Relaxed point defects in Ca4Ga (Pbcm)

Each is one defect in a periodic cell, named by the atoms that it adds and removes. Nearby atoms may have rearranged, and its site needn't be the most stable one. Unless it was free, the lattice is the bulk crystal's, which may come from another functional.

One interstitial N atom (Ca16Ga4N, net moment 0.8 μB), relaxed in r2SCAN with the lattice free:
21
Lattice="6.6891 -0.0218 0.0736 13.35 8.0383 0.1387 6.8322 -0.034 13.1167" pbc="T T T"
Ca 3.993 2.062 0.078
Ca 16.073 6.017 0.405
Ca 7.267 0.871 1.649
Ca 12.759 4.899 1.771
Ga 14.802 6.502 3.394
Ga 12.032 2.614 3.585
Ca 9.128 3.656 3.565
Ca 17.498 7.789 3.733
Ca 6.996 0.564 5.135
Ca 12.62 5.244 5.281
N 18.324 7.408 6.061
Ca 10.809 1.592 6.584
Ca 16.314 6.247 6.707
Ca 14.07 3.096 8.104
Ca 19.393 7.195 8.197
Ga 14.802 5.548 9.681
Ca 17.527 4.21 9.925
Ga 12.104 1.477 9.991
Ca 9.301 0.272 10.058
Ca 14.059 3.272 11.621
Ca 19.543 7.073 11.711
